Relaxed point defects in Mg4V2O9 (P-3c1)

Each is one defect in a periodic cell, named by the atoms that it adds and removes. Nearby atoms may have rearranged, and its site needn't be the most stable one. Unless it was free, the lattice is the bulk crystal's, which may come from another functional.

O in place of one Mg atom (Mg31O73V16, charge +2), loosely relaxed in r2SCAN:
120
Lattice="10.0533 0 0 5.0266 8.7064 0 0 0 13.5818" pbc="T T T"
Mg 4.964 2.858 0.202
Mg 10.046 2.917 0.247
Mg 7.562 7.24 0.238
Mg 12.542 7.305 0.194
O 5.873 4.463 1.122
O 3.445 5.713 1.114
O 3.423 0.126 1.168
O 8.472 0.132 1.157
O 0.894 1.302 1.186
O 5.922 1.33 1.173
O 3.139 2.925 1.235
O 8.21 2.905 1.207
O 11.003 4.53 1.156
O 8.454 5.602 1.231
O 5.722 7.208 1.168
O 10.737 7.272 1.161
V 7.398 4.342 1.881
V 12.619 4.466 1.887
V 5.037 8.651 1.914
V 5.02 0.011 1.956
Mg 10.12 5.849 2.536
Mg 2.488 1.369 2.57
Mg 7.517 1.449 2.568
Mg 5.042 5.804 2.637
O 3.858 4.282 3.347
O 6.964 5.51 3.341
O 6.436 0.02 3.385
O 9.305 1.137 3.394
O 4.273 1.222 3.387
O 11.471 3.012 3.375
O 6.909 3.151 3.405
O 9.462 4.066 3.43
O 11.88 5.54 3.41
O 9.36 7.446 3.393
O 14.328 7.49 3.355
O 6.427 8.667 3.399
O 10.17 2.987 3.797
Mg 4.992 2.865 4.184
Mg 7.569 7.225 4.197
Mg 12.561 7.317 4.206
V 10.048 8.698 4.837
V 0.069 0.011 4.892
V 7.458 4.266 4.926
V 12.578 4.481 4.93
O 5.686 1.457 5.608
O 3.39 3.06 5.567
O 5.887 4.229 5.647
O 8.25 5.728 5.554
O 5.968 7.337 5.611
O 10.985 7.406 5.619
O 8.465 8.548 5.624
O 13.52 8.578 5.618
O 10.784 1.353 5.705
O 8.334 3.031 5.704
O 11.078 4.343 5.726
O 13.305 5.861 5.66
Mg 7.513 1.405 6.566
Mg 2.558 1.456 6.562
Mg 5.049 5.837 6.62
Mg 10.037 5.851 6.573
Mg 10.055 2.906 6.951
Mg 5.023 2.907 7.12
Mg 7.525 7.273 7.107
Mg 12.578 7.27 7.132
O 1.598 0.143 7.991
O 6.612 0.142 7.977
O 4.11 1.317 7.97
O 9.145 1.328 7.957
O 1.827 2.92 7.952
O 6.845 2.911 7.999
O 4.103 4.497 7.971
O 9.137 4.48 7.951
O 6.639 5.669 7.973
O 11.66 5.692 8.005
O 4.357 7.271 7.989
O 9.365 7.262 7.969
V 5.017 0.001 8.775
V 10.042 0.036 8.769
V 12.56 4.343 8.764
V 7.568 4.357 8.766
Mg 2.504 1.451 9.408
Mg 7.527 1.465 9.413
Mg 5.029 5.814 9.426
Mg 10.06 5.806 9.413
O 3.6 0 10.188
O 8.629 0.017 10.178
O 5.725 1.238 10.193
O 10.762 1.239 10.196
O 3.214 3.122 10.177
O 8.249 3.124 10.196
O 6.116 4.367 10.216
O 11.142 4.356 10.198
O 3.23 5.584 10.209
O 8.255 5.583 10.18
O 5.733 7.48 10.214
O 10.759 7.481 10.19
Mg 12.57 7.268 10.948
Mg 5.011 2.912 10.958
Mg 10.049 2.907 10.978
Mg 7.539 7.249 10.967
V 0.008 0.004 11.602
V 5.016 0.006 11.605
V 7.524 4.342 11.602
V 12.552 4.369 11.598
O 4.314 1.446 12.405
O 9.377 1.454 12.41
O 6.613 3.043 12.416
O 11.648 3.052 12.418
O 4.093 4.206 12.412
O 9.123 4.216 12.415
O 6.877 5.802 12.42
O 11.886 5.817 12.402
O 9.14 7.391 12.408
O 14.146 7.412 12.398
O 6.613 8.56 12.422
O 11.637 8.595 12.398
Mg 5.022 5.823 13.194
Mg 10.059 5.801 13.246
Mg 2.48 1.441 13.264
Mg 7.542 1.467 13.266

O in place of one Mg atom (Mg31O73V16, charge -2), loosely relaxed in r2SCAN:
120
Lattice="10.0533 0 0 5.0266 8.7064 0 0 0 13.5818" pbc="T T T"
Mg 4.976 2.866 0.198
Mg 7.59 7.244 0.158
Mg 12.523 7.265 0.182
O 5.76 7.21 1.041
O 8.429 0.103 1.068
O 3.161 2.884 1.136
O 5.936 4.447 1.096
O 3.432 5.672 1.066
O 8.466 5.67 1.105
O 3.36 0.128 1.177
O 5.865 1.307 1.152
O 10.708 7.269 1.16
O 8.229 2.906 1.324
O 10.977 4.503 1.301
O 0.814 1.325 1.378
V 2.617 4.377 1.946
V 7.5 4.45 1.948
V 4.952 8.514 1.891
V 9.974 8.68 1.941
Mg 10.07 2.993 2.331
Mg 7.292 1.503 2.543
Mg 5.051 5.746 2.478
Mg 10.082 5.866 2.646
Mg 2.49 1.434 2.67
O 4.28 7.372 3.162
O 9.003 0.961 3.309
O 3.961 4.358 3.271
O 6.828 5.626 3.262
O 4.322 1.272 3.388
O 6.805 3.154 3.441
O 11.88 3.175 3.375
O 8.959 4.386 3.365
O 11.879 5.625 3.416
O 9.271 7.504 3.361
O 6.357 8.705 3.433
O 11.435 8.666 3.376
O 9.798 1.911 4.028
Mg 4.997 2.971 4.213
Mg 7.488 7.237 4.204
Mg 12.648 7.282 4.188
V 5.055 0.03 4.813
V 7.639 4.27 4.814
V 12.432 4.344 4.801
V 10.156 0.222 4.893
O 5.725 1.462 5.617
O 3.424 3.073 5.579
O 5.957 4.256 5.575
O 8.24 5.808 5.561
O 13.255 5.819 5.562
O 5.97 7.427 5.6
O 10.973 7.414 5.602
O 8.491 8.594 5.601
O 13.534 8.609 5.6
O 10.995 4.289 5.709
O 8.374 3.08 5.765
O 0.851 1.322 5.974
Mg 5.035 5.84 6.398
Mg 10.026 5.851 6.533
Mg 7.551 1.419 6.567
Mg 2.67 1.485 6.602
Mg 10.098 2.903 6.981
Mg 5.09 2.975 7.037
Mg 12.61 7.231 7.021
Mg 7.506 7.272 7.019
O 4.115 4.521 7.914
O 9.16 4.49 7.942
O 6.641 5.655 7.912
O 4.383 7.271 7.922
O 9.36 7.285 7.941
O 6.644 0.112 7.953
O 9.16 1.331 7.974
O 4.182 1.354 7.977
O 1.865 2.921 7.977
O 6.871 2.896 7.982
O 11.658 5.693 7.961
O 1.658 0.099 8.059
V 0.015 0.007 8.744
V 2.544 4.376 8.731
V 7.566 4.38 8.727
V 10.083 8.696 8.765
Mg 5.041 5.813 9.34
Mg 2.52 1.462 9.425
Mg 7.56 1.462 9.403
Mg 10.071 5.793 9.388
O 3.263 3.14 10.134
O 6.116 4.356 10.146
O 3.238 5.602 10.14
O 8.244 5.604 10.105
O 13.664 8.679 10.123
O 3.623 0.008 10.184
O 5.757 1.23 10.192
O 10.768 1.241 10.183
O 8.269 3.127 10.175
O 11.152 4.348 10.176
O 5.747 7.455 10.173
O 10.774 7.471 10.152
Mg 5.036 2.909 10.942
Mg 7.553 7.252 10.934
Mg 12.569 7.26 10.941
Mg 10.057 2.9 11.061
V 5.015 0.018 11.639
V 7.53 4.33 11.574
V 12.562 4.353 11.575
V 5.041 8.688 11.58
O 9.356 1.375 12.298
O 11.722 3.055 12.316
O 9.086 4.269 12.3
O 6.858 5.812 12.34
O 4.276 1.418 12.408
O 6.621 3.02 12.396
O 4.128 4.209 12.357
O 11.876 5.811 12.385
O 9.191 7.35 12.388
O 14.154 7.369 12.351
O 6.638 8.575 12.401
O 11.65 8.626 12.39
Mg 5.033 5.793 13.189
Mg 7.681 1.553 13.334
Mg 10.087 5.624 13.345
Mg 2.276 1.507 13.402

O in place of one Mg atom (Mg31O73V16, charge -4), loosely relaxed in r2SCAN:
120
Lattice="10.0533 0 0 5.0266 8.7064 0 0 0 13.5818" pbc="T T T"
Mg 5.044 2.836 0.25
Mg 7.6 7.29 0.256
Mg 12.5 7.272 0.252
O 8.483 0.196 1.128
O 3.132 2.892 1.131
O 8.503 5.61 1.132
O 5.917 4.485 1.2
O 3.445 5.696 1.2
O 5.732 7.231 1.2
O 3.433 0.061 1.316
O 5.877 1.352 1.318
O 10.801 7.3 1.323
O 0.915 1.201 1.468
O 8.126 2.96 1.463
O 11.077 4.549 1.467
V 5.027 0.002 2.017
V 2.609 4.335 2.022
V 7.512 4.432 2.024
V 15.025 8.636 2.021
Mg 5.031 5.804 2.611
Mg 2.528 1.397 2.661
Mg 7.489 1.464 2.661
Mg 10.095 5.844 2.66
O 3.97 4.352 3.408
O 6.818 5.614 3.411
O 4.302 7.448 3.41
O 6.462 0.016 3.5
O 4.297 1.237 3.496
O 9.287 1.202 3.481
O 1.859 3.089 3.482
O 6.803 3.137 3.528
O 8.967 4.414 3.481
O 11.884 5.603 3.532
O 9.35 7.457 3.497
O 6.45 8.671 3.528
Mg 10.056 2.9 4.128
Mg 4.999 2.905 4.269
Mg 7.556 7.229 4.269
Mg 12.587 7.281 4.269
V 0.041 0.024 4.864
V 7.545 4.308 4.865
V 12.525 4.375 4.864
V 10.057 8.705 4.87
O 10.754 1.467 5.646
O 8.461 3.012 5.647
O 5.94 4.232 5.641
O 10.948 4.225 5.649
O 13.264 5.801 5.641
O 5.935 7.378 5.64
O 5.692 1.458 5.673
O 3.426 3.052 5.651
O 8.213 5.793 5.652
O 10.985 7.401 5.674
O 8.461 8.553 5.673
O 13.499 8.567 5.652
Mg 2.542 1.432 6.548
Mg 5.028 5.803 6.518
Mg 7.511 1.436 6.553
Mg 10.058 5.835 6.553
Mg 10.054 2.901 7.027
Mg 5.01 2.932 7.117
Mg 7.523 7.226 7.115
Mg 12.602 7.251 7.118
O 1.612 0.113 7.947
O 9.121 1.34 7.899
O 1.82 2.872 7.898
O 6.833 2.899 7.95
O 9.167 4.489 7.899
O 4.082 4.552 7.883
O 6.585 5.612 7.882
O 11.66 5.689 7.948
O 4.417 7.247 7.877
O 6.615 0.131 7.961
O 4.12 1.308 7.96
O 9.375 7.262 7.96
V 10.022 0.045 8.714
V 2.488 4.299 8.718
V 7.596 4.356 8.717
V 10.053 8.704 8.788
Mg 5.026 5.803 9.31
Mg 7.584 1.442 9.423
Mg 2.495 1.487 9.414
Mg 10.027 5.767 9.419
O 3.435 3.18 9.926
O 8.088 5.737 9.927
O 13.606 8.481 9.92
O 10.696 1.222 10.067
O 8.276 3.182 10.069
O 11.188 4.3 10.07
O 3.599 0.072 10.174
O 5.803 1.2 10.176
O 6.084 4.354 10.179
O 3.241 5.613 10.177
O 5.757 7.442 10.173
O 10.705 7.431 10.173
Mg 5.092 2.842 10.974
Mg 12.479 7.226 10.974
Mg 7.558 7.343 10.975
Mg 10.052 2.898 11.109
V 2.704 4.386 11.527
V 7.42 4.503 11.524
V 4.951 8.523 11.519
V 5.025 0.001 11.684
O 8.961 1.124 11.842
O 2.076 2.855 11.858
O 9.061 4.722 11.854
O 4.523 1.493 12.411
O 4.264 4.227 12.385
O 6.776 5.93 12.386
O 14.095 7.252 12.383
O 9.009 7.529 12.409
O 11.596 8.394 12.411
O 1.406 0.004 12.465
O 6.837 3.128 12.47
O 11.855 5.573 12.474
O 10.052 2.884 13.165
Mg 1.661 1.872 13.422
Mg 8.342 1.959 13.427
Mg 10.099 4.818 13.433
Mg 5.028 5.805 13.368

O in place of one Mg atom (Mg31O73V16, charge +1, atomic moments summing to 0.9 μB), loosely relaxed in r2SCAN:
120
Lattice="10.0533 0 0 5.0266 8.7064 0 0 0 13.5818" pbc="T T T"
Mg 4.959 2.866 0.217
Mg 12.537 7.291 0.207
Mg 10.056 2.898 0.274
Mg 7.544 7.241 0.26
O 8.452 0.121 1.147
O 5.905 4.446 1.135
O 3.438 5.69 1.102
O 3.416 0.133 1.169
O 0.883 1.284 1.2
O 5.92 1.337 1.177
O 3.134 2.918 1.221
O 8.227 2.891 1.206
O 10.99 4.523 1.161
O 8.462 5.611 1.211
O 5.721 7.189 1.176
O 10.727 7.283 1.165
V 7.446 4.332 1.891
V 12.603 4.457 1.901
V 5.004 0.028 1.962
V 5.001 8.632 1.953
Mg 2.454 1.419 2.595
Mg 7.536 1.441 2.585
Mg 5.066 5.765 2.624
Mg 10.132 5.87 2.554
O 3.868 4.264 3.342
O 6.991 5.502 3.344
O 6.435 0.018 3.391
O 9.28 1.035 3.401
O 4.271 1.231 3.381
O 6.92 3.145 3.41
O 11.572 3.124 3.426
O 11.914 5.587 3.394
O 4.321 7.392 3.358
O 9.348 7.461 3.398
O 6.442 8.681 3.409
O 9.403 4.212 3.46
O 10.166 3.064 3.755
Mg 5.007 2.864 4.185
Mg 7.548 7.235 4.198
Mg 12.599 7.314 4.191
V 10.054 8.688 4.829
V 0.054 0.039 4.865
V 7.501 4.274 4.916
V 12.559 4.452 4.91
O 5.693 1.456 5.602
O 3.401 3.056 5.577
O 5.909 4.232 5.627
O 8.245 5.747 5.575
O 13.3 5.844 5.647
O 5.971 7.345 5.599
O 10.983 7.401 5.62
O 8.472 8.556 5.626
O 13.511 8.567 5.623
O 10.779 1.368 5.698
O 8.349 3.03 5.709
O 11.077 4.345 5.742
Mg 2.553 1.458 6.547
Mg 7.517 1.401 6.552
Mg 5.049 5.842 6.574
Mg 10.035 5.851 6.568
Mg 10.059 2.906 6.925
Mg 5.024 2.912 7.092
Mg 7.514 7.273 7.078
Mg 12.586 7.26 7.097
O 1.597 0.142 7.99
O 6.612 0.133 7.973
O 4.112 1.32 7.968
O 9.144 1.328 7.954
O 1.825 2.92 7.954
O 6.841 2.909 7.995
O 4.102 4.497 7.968
O 9.136 4.478 7.953
O 6.635 5.667 7.969
O 11.659 5.695 8.007
O 4.358 7.269 7.984
O 9.356 7.264 7.967
V 5.017 0 8.767
V 10.041 0.033 8.759
V 12.56 4.346 8.757
V 7.562 4.357 8.758
Mg 2.501 1.45 9.405
Mg 7.525 1.464 9.407
Mg 5.027 5.813 9.413
Mg 10.058 5.803 9.412
O 3.596 0 10.189
O 8.625 0.016 10.174
O 5.721 1.237 10.19
O 10.759 1.237 10.196
O 3.212 3.122 10.177
O 8.246 3.123 10.194
O 6.114 4.365 10.21
O 11.14 4.353 10.2
O 3.228 5.583 10.205
O 8.253 5.581 10.179
O 5.732 7.478 10.21
O 10.753 7.48 10.188
Mg 12.565 7.267 10.947
Mg 5.009 2.911 10.959
Mg 10.045 2.904 10.982
Mg 7.536 7.246 10.971
V 0.004 0 11.606
V 5.007 0.007 11.612
V 7.521 4.337 11.607
V 12.55 4.366 11.605
O 4.307 1.446 12.409
O 9.375 1.449 12.41
O 6.61 3.035 12.414
O 11.648 3.049 12.42
O 4.094 4.212 12.409
O 9.118 4.209 12.415
O 6.87 5.797 12.417
O 11.876 5.814 12.401
O 9.135 7.391 12.41
O 14.142 7.407 12.393
O 6.609 8.556 12.422
O 11.63 8.593 12.396
Mg 5.021 5.828 13.229
Mg 2.468 1.436 13.3
Mg 7.541 1.459 13.287
Mg 10.047 5.796 13.268

O in place of one Mg atom (Mg31O73V16, charge -1, atomic moments summing to 0.9 μB), loosely relaxed in r2SCAN:
120
Lattice="10.0533 0 0 5.0266 8.7064 0 0 0 13.5818" pbc="T T T"
Mg 7.589 7.264 0.147
Mg 4.984 2.886 0.189
Mg 12.528 7.286 0.178
O 8.438 0.125 1.136
O 5.858 1.319 1.143
O 3.162 2.906 1.124
O 5.907 4.488 1.101
O 3.428 5.701 1.094
O 8.454 5.695 1.1
O 5.74 7.238 1.059
O 3.366 0.136 1.183
O 10.717 7.284 1.162
O 8.191 2.939 1.28
O 10.979 4.535 1.263
O 0.825 1.318 1.374
V 2.602 4.389 1.929
V 7.475 4.488 1.936
V 4.974 8.525 1.911
V 9.987 8.691 1.939
Mg 10.039 3.037 2.194
Mg 7.28 1.541 2.516
Mg 5.014 5.765 2.523
Mg 2.507 1.441 2.649
Mg 10.078 5.867 2.629
O 4.307 7.443 3.246
O 9.049 1.205 3.325
O 11.833 3.143 3.345
O 3.927 4.343 3.283
O 8.941 4.384 3.329
O 6.809 5.653 3.262
O 4.319 1.264 3.397
O 6.782 3.175 3.424
O 11.867 5.612 3.414
O 9.306 7.503 3.366
O 11.465 8.7 3.378
O 1.352 0.013 3.466
O 9.89 2.009 4.012
Mg 4.987 2.962 4.218
Mg 7.543 7.221 4.2
Mg 12.619 7.277 4.185
V 5.052 0.029 4.816
V 7.629 4.253 4.799
V 12.437 4.348 4.809
V 0.17 0.076 4.943
O 5.721 1.455 5.621
O 3.4 3.057 5.57
O 5.962 4.231 5.581
O 8.243 5.783 5.555
O 13.25 5.806 5.569
O 5.976 7.356 5.624
O 10.983 7.412 5.597
O 8.485 8.571 5.608
O 13.564 8.612 5.56
O 8.384 3.038 5.72
O 10.989 4.259 5.694
O 0.819 1.249 5.981
Mg 5.023 5.771 6.464
Mg 10.036 5.835 6.53
Mg 7.549 1.407 6.572
Mg 2.667 1.468 6.612
Mg 10.086 2.891 7.004
Mg 12.598 7.215 7.043
Mg 5.09 2.941 7.059
Mg 7.542 7.239 7.067
O 6.649 0.106 7.948
O 4.116 4.495 7.919
O 9.156 4.48 7.933
O 6.636 5.64 7.918
O 4.378 7.258 7.914
O 9.382 7.265 7.944
O 4.177 1.332 7.977
O 9.159 1.313 7.97
O 1.858 2.9 7.966
O 6.877 2.884 7.975
O 11.658 5.668 7.953
O 1.654 0.078 8.053
V 2.538 4.351 8.74
V 7.57 4.363 8.736
V 5.035 8.695 8.756
V 10.091 8.683 8.773
Mg 2.519 1.446 9.422
Mg 7.561 1.458 9.402
Mg 5.038 5.801 9.354
Mg 10.075 5.788 9.384
O 3.256 3.127 10.133
O 6.117 4.351 10.146
O 3.234 5.596 10.138
O 8.247 5.601 10.104
O 13.664 8.677 10.126
O 3.626 -0.001 10.183
O 0.714 1.235 10.186
O 5.758 1.228 10.19
O 8.269 3.123 10.172
O 11.15 4.341 10.171
O 5.742 7.45 10.176
O 10.779 7.467 10.155
Mg 5.034 2.91 10.939
Mg 7.55 7.25 10.93
Mg 12.576 7.254 10.944
Mg 10.055 2.901 11.062
V 5.019 0.025 11.635
V 7.523 4.341 11.574
V 12.559 4.36 11.575
V 5.042 8.699 11.585
O 9.354 1.378 12.312
O 11.718 3.062 12.316
O 9.08 4.273 12.299
O 6.854 5.823 12.346
O 4.284 1.427 12.406
O 6.615 3.031 12.394
O 4.124 4.212 12.356
O 11.878 5.816 12.386
O 9.187 7.363 12.387
O 14.151 7.382 12.37
O 6.637 8.582 12.406
O 11.653 8.627 12.396
Mg 5.024 5.795 13.182
Mg 7.665 1.564 13.316
Mg 10.076 5.656 13.311
Mg 2.312 1.514 13.372

O in place of one Mg atom (Mg31O73V16, charge -3, atomic moments summing to 0.8 μB), loosely relaxed in r2SCAN:
120
Lattice="10.0533 0 0 5.0266 8.7064 0 0 0 13.5818" pbc="T T T"
O 10.058 2.907 0.008
Mg 5.019 2.817 0.254
Mg 7.615 7.288 0.253
Mg 12.501 7.304 0.253
O 8.474 0.191 1.133
O 3.138 2.889 1.133
O 8.493 5.625 1.135
O 5.906 4.481 1.187
O 3.443 5.703 1.185
O 5.731 7.224 1.186
O 3.438 0.076 1.291
O 5.887 1.335 1.293
O 10.78 7.289 1.287
O 0.945 1.166 1.441
O 8.084 2.95 1.446
O 11.083 4.589 1.442
V 2.602 4.349 2.012
V 7.499 4.431 2.014
V 15.032 8.63 2.012
V 10.053 8.703 2.006
Mg 5.027 5.803 2.603
Mg 2.53 1.401 2.669
Mg 7.489 1.459 2.67
Mg 10.087 5.841 2.671
O 3.963 4.357 3.402
O 6.81 5.606 3.405
O 4.307 7.447 3.404
O 6.458 0.003 3.482
O 4.304 1.237 3.485
O 9.294 1.201 3.469
O 1.854 3.095 3.468
O 6.797 3.138 3.525
O 8.96 4.409 3.471
O 11.888 5.605 3.524
O 9.344 7.462 3.482
O 6.449 8.666 3.523
Mg 10.054 2.901 4.113
Mg 4.994 2.909 4.259
Mg 7.551 7.222 4.259
Mg 12.591 7.28 4.259
V 0.041 0.019 4.856
V 5.028 0 4.857
V 7.539 4.307 4.857
V 12.53 4.376 4.855
O 10.753 1.465 5.635
O 8.46 3.013 5.636
O 3.428 3.053 5.646
O 10.949 4.223 5.636
O 8.208 5.794 5.647
O 13.268 5.796 5.649
O 5.927 7.375 5.649
O 13.499 8.562 5.646
O 5.691 1.457 5.662
O 5.94 4.237 5.651
O 10.984 7.402 5.662
O 8.461 8.55 5.663
Mg 2.539 1.433 6.519
Mg 7.515 1.436 6.52
Mg 5.027 5.803 6.539
Mg 10.056 5.832 6.518
Mg 10.055 2.9 6.998
Mg 5.01 2.925 7.095
Mg 7.529 7.227 7.094
Mg 12.597 7.256 7.093
O 1.607 0.112 7.924
O 9.129 1.332 7.889
O 1.822 2.882 7.889
O 6.836 2.902 7.927
O 4.092 4.528 7.931
O 9.158 4.485 7.888
O 6.6 5.631 7.932
O 11.664 5.685 7.924
O 4.39 7.249 7.931
O 6.62 0.132 7.96
O 4.117 1.311 7.961
O 9.374 7.258 7.96
V 10.033 0.054 8.708
V 7.6 4.342 8.708
V 12.529 4.305 8.708
V 10.054 8.704 8.788
Mg 5.028 5.801 9.345
Mg 7.531 1.428 9.365
Mg 2.538 1.45 9.365
Mg 10.04 5.821 9.364
O 0.715 1.212 10.037
O 8.237 3.124 10.039
O 3.329 3.162 10.012
O 11.16 4.365 10.038
O 8.162 5.65 10.013
O 13.646 8.594 10.015
O 3.605 0.025 10.171
O 5.762 1.217 10.17
O 6.076 4.331 10.193
O 13.283 5.629 10.191
O 5.778 7.445 10.19
O 10.744 7.456 10.168
Mg 10.055 2.901 10.898
Mg 5.024 2.843 10.978
Mg 7.591 7.279 10.979
Mg 12.521 7.284 10.977
V 2.623 4.436 11.533
V 7.413 4.402 11.535
V 5.047 8.568 11.533
V 10.054 8.704 11.686
O 9.28 1.31 11.977
O 1.769 3.021 11.973
O 9.066 4.37 11.976
O 4.397 1.458 12.403
O 4.17 4.224 12.386
O 11.848 5.714 12.446
O 6.821 5.848 12.387
O 14.145 7.334 12.386
O 9.106 7.426 12.402
O 11.634 8.518 12.4
O 6.569 8.645 12.446
O 6.723 3.046 12.45
Mg 1.826 1.795 13.425
Mg 8.19 1.879 13.427
Mg 10.098 5.045 13.425
Mg 5.027 5.802 13.357

O in place of one V atom (Mg32O73V15, charge -1, atomic moments summing to 1.7 μB), loosely relaxed in r2SCAN:
120
Lattice="10.0533 0 0 5.0266 8.7064 0 0 0 13.5818" pbc="T T T"
Mg 9.989 2.982 0.244
Mg 7.576 7.26 0.249
Mg 4.993 2.869 0.258
Mg 12.624 7.28 0.286
O 8.506 0.298 1.1
O 5.95 1.296 1.148
O 10.768 1.38 1.142
O 3.131 2.862 1.146
O 5.861 6.92 1.092
O 3.405 0.144 1.179
O 8.205 2.942 1.186
O 5.938 4.427 1.161
O 10.969 4.505 1.181
O 3.394 5.661 1.185
O 8.475 5.657 1.164
O 10.754 7.273 1.162
O 9.943 0.204 1.417
V 2.513 4.323 1.98
V 7.507 4.396 1.977
V 10.044 8.699 1.972
Mg 2.444 1.409 2.594
Mg 7.53 1.469 2.566
Mg 10.06 5.782 2.624
Mg 5.008 5.879 2.585
O 6.436 0.005 3.359
O 4.293 1.236 3.382
O 6.82 3.12 3.405
O 11.838 3.121 3.369
O 8.976 4.327 3.43
O 3.932 4.361 3.364
O 6.834 5.589 3.372
O 11.861 5.608 3.43
O 9.336 7.466 3.377
O 1.48 0.071 3.626
O 9.153 1.259 3.653
O 4.347 7.356 3.652
Mg 5.01 2.915 4.171
Mg 7.578 7.211 4.232
Mg 10.101 2.889 4.285
Mg 12.558 7.315 4.253
V 5.138 8.543 4.697
V 5.025 0.016 4.821
V 7.564 4.321 4.821
V 12.568 4.397 4.827
O 5.71 1.452 5.607
O 3.428 3.047 5.591
O 5.946 4.222 5.604
O 10.99 4.242 5.63
O 8.244 5.783 5.613
O 10.945 7.394 5.611
O 8.494 8.569 5.637
O 13.44 8.594 5.64
O 10.714 1.489 5.679
O 8.439 3.057 5.667
O 13.244 5.785 5.666
O 6.021 7.337 5.721
Mg 7.57 1.423 6.502
Mg 2.463 1.452 6.452
Mg 5.047 5.806 6.521
Mg 10.061 5.801 6.53
Mg 5.027 2.904 7.026
Mg 10.075 2.838 7.059
Mg 7.537 7.249 7.079
Mg 12.595 7.301 7.052
O 4.115 1.317 7.948
O 1.604 0.133 7.995
O 6.606 0.13 7.988
O 9.136 1.303 8.016
O 1.846 2.923 7.982
O 6.859 2.892 7.956
O 4.122 4.479 7.966
O 9.154 4.464 7.964
O 6.647 5.648 7.983
O 11.673 5.689 7.974
O 4.356 7.25 7.989
O 9.373 7.251 7.974
V 7.558 4.327 8.742
V 5.003 0.013 8.752
V 2.529 4.367 8.752
V 5.039 8.698 8.764
Mg 7.542 1.434 9.399
Mg 2.51 1.457 9.385
Mg 5.042 5.799 9.398
Mg 10.062 5.809 9.397
O 3.607 0.004 10.17
O 0.725 1.23 10.198
O 5.738 1.232 10.188
O 3.226 3.115 10.189
O 8.26 3.11 10.173
O 6.122 4.339 10.177
O 11.15 4.363 10.191
O 3.239 5.582 10.19
O 8.26 5.584 10.172
O 5.739 7.462 10.204
O 10.771 7.468 10.212
O 13.657 8.7 10.207
Mg 5.024 2.899 10.972
Mg 10.059 2.902 10.957
Mg 12.581 7.246 10.98
Mg 7.548 7.26 10.962
V 10.047 0.005 11.617
V 12.559 4.35 11.608
V 7.546 4.355 11.587
V 10.081 8.695 11.607
O 4.336 1.436 12.395
O 9.366 1.466 12.371
O 6.62 3.048 12.39
O 11.642 3.048 12.405
O 4.102 4.202 12.406
O 9.145 4.237 12.39
O 6.873 5.787 12.356
O 11.901 5.804 12.407
O 9.15 7.392 12.401
O 14.166 7.396 12.422
O 6.619 8.568 12.411
O 11.657 8.585 12.419
Mg 2.492 1.439 13.272
Mg 7.544 1.508 13.273
Mg 5.035 5.779 13.262
Mg 10.078 5.82 13.32

O in place of one V atom (Mg32O73V15, charge -3), loosely relaxed in r2SCAN:
120
Lattice="10.0533 0 0 5.0266 8.7064 0 0 0 13.5818" pbc="T T T"
Mg 5 2.915 0.226
Mg 10.044 2.905 0.287
Mg 7.581 7.247 0.314
Mg 12.593 7.289 0.323
O 0.071 0.094 1.085
O 8.238 0.23 1.071
O 0.948 1.343 1.097
O 5.875 1.349 1.146
O 3.175 2.891 1.142
O 5.947 4.445 1.146
O 5.845 7.06 1.087
O 3.431 0.13 1.185
O 8.239 2.936 1.168
O 10.981 4.488 1.187
O 8.48 5.639 1.191
O 3.409 5.662 1.166
O 10.717 7.266 1.178
V 5.049 0.042 1.979
V 2.543 4.334 1.98
V 7.499 4.341 1.979
Mg 5.045 5.94 2.549
Mg 2.431 1.388 2.582
Mg 7.645 1.397 2.556
Mg 10.045 5.804 2.634
O 6.427 0.002 3.356
O 4.281 1.239 3.385
O 1.811 3.127 3.374
O 6.852 3.086 3.365
O 8.989 4.331 3.45
O 3.957 4.382 3.352
O 6.84 5.565 3.379
O 11.86 5.61 3.425
O 9.309 7.468 3.441
O 1.52 0.068 3.632
O 9.239 1.289 3.628
O 4.316 7.365 3.615
Mg 5.037 2.908 4.147
Mg 10.104 2.885 4.287
Mg 7.495 7.219 4.274
Mg 12.55 7.307 4.27
V 15.076 8.705 4.516
V 7.583 4.343 4.82
V 12.561 4.381 4.82
V 10.01 8.687 4.822
O 5.714 1.448 5.584
O 3.426 3.035 5.586
O 5.943 4.219 5.581
O 10.986 4.267 5.627
O 8.251 5.776 5.632
O 10.923 7.379 5.618
O 10.706 1.554 5.704
O 8.417 3.065 5.683
O 13.246 5.753 5.666
O 6.037 7.362 5.695
O 13.412 8.497 5.694
O 8.497 8.594 5.688
Mg 7.584 1.381 6.427
Mg 2.427 1.45 6.44
Mg 5.067 5.871 6.427
Mg 10.052 5.809 6.552
Mg 5.031 2.901 6.982
Mg 10.054 2.843 7.064
Mg 7.483 7.282 7.057
Mg 12.617 7.29 7.052
O 6.595 0.119 7.984
O 1.597 0.157 8.015
O 4.114 1.33 7.956
O 9.119 1.303 8.016
O 1.832 2.938 7.995
O 6.85 2.898 7.954
O 4.119 4.479 7.955
O 9.156 4.465 7.98
O 6.651 5.653 7.984
O 11.669 5.698 7.98
O 4.364 7.244 8.015
O 9.342 7.255 7.979
V 5.005 0.016 8.74
V 7.537 4.327 8.74
V 2.541 4.371 8.746
V 5.026 8.705 8.775
Mg 7.536 1.438 9.383
Mg 2.507 1.462 9.387
Mg 5.042 5.808 9.384
Mg 10.055 5.805 9.398
O 3.596 0 10.178
O 8.627 0.011 10.21
O 0.724 1.236 10.204
O 5.728 1.24 10.166
O 3.233 3.127 10.18
O 8.259 3.11 10.178
O 6.121 4.343 10.164
O 11.146 4.368 10.206
O 3.235 5.594 10.182
O 8.262 5.582 10.191
O 5.735 7.464 10.209
O 10.761 7.467 10.195
Mg 5.031 2.906 10.963
Mg 10.062 2.899 10.971
Mg 7.536 7.253 10.976
Mg 12.571 7.264 10.981
V 7.567 4.352 11.602
V 12.56 4.369 11.614
V 10.043 8.693 11.603
V 0.004 0.007 11.652
O 4.329 1.455 12.381
O 9.377 1.483 12.377
O 6.63 3.033 12.382
O 11.675 3.051 12.396
O 4.121 4.243 12.391
O 9.154 4.225 12.406
O 6.876 5.777 12.362
O 11.886 5.811 12.414
O 9.143 7.382 12.412
O 14.153 7.392 12.39
O 6.648 8.57 12.373
O 11.622 8.588 12.366
Mg 2.514 1.428 13.301
Mg 7.542 1.462 13.291
Mg 5.055 5.84 13.306
Mg 10.068 5.804 13.364
